Relaxed crystal structures

Lu2TeO6 (P21212), relaxed in HSE06:
{"group": "P2_12_12", "cell": {"a": 5.229, "b": 5.041, "c": 9.032}, "sites": [["Te", "2a", 0, 0, 0.7601], ["Lu", "2a", 0, 0, 0.1173], ["Lu", "2b", 0, 0.5, 0.4579], ["O", "4c", 0.1588, 0.796, 0.9106], ["O", "4c", 0.2943, 0.2245, 0.7347], ["O", "4c", 0.1613, 0.7874, 0.6079]]}

Lu2GeO5 (Cmc21), relaxed in HSE06:
{"group": "Cmc2_1", "cell": {"a": 14.856, "b": 5.367, "c": 5.263}, "sites": [["Lu", "8b", 0.1787, 0.208, 0.25], ["Ge", "4a", 0, 0.6999, 0.1989], ["O", "8b", 0.096, 0.8608, 0.1219], ["O", "8b", 0.2319, 0.5057, 0.4915], ["O", "4a", 0, 0.5961, 0.5275]]}

Lu2TeO6 (P-31c), relaxed in HSE06:
{"group": "P-31c", "cell": {"a": 5.417, "c": 9.282}, "sites": [["Lu", "2b", 0, 0, 0], ["Lu", "2c", "1/3", "2/3", 0.25], ["Te", "2d", "2/3", "1/3", 0.25], ["O", "12i", 0.3697, 0.0409, 0.1345]]}

Lu2TeO6 (Pnnm), relaxed in HSE06:
{"group": "Pnnm", "cell": {"a": 5.463, "b": 5.417, "c": 8.776}, "sites": [["Te", "2a", 0, 0, 0], ["Lu", "4f", 0, 0.5, 0.2962], ["O", "4g", 0.3004, 0.1743, 0], ["O", "8h", 0.1445, 0.7977, 0.1568]]}

Lu2TeO6 (Aea2), relaxed in HSE06:
{"group": "Aea2", "cell": {"a": 5.152, "b": 16.262, "c": 5.433}, "sites": [["Te", "4a", 0, 0, 0], ["Lu", "8b", 0.4755, 0.1828, 0.1499], ["O", "8b", 0.2591, 0.9555, 0.2349], ["O", "8b", 0.1549, 0.1014, -0.0196], ["O", "8b", 0.2521, 0.2621, 0.3952]]}
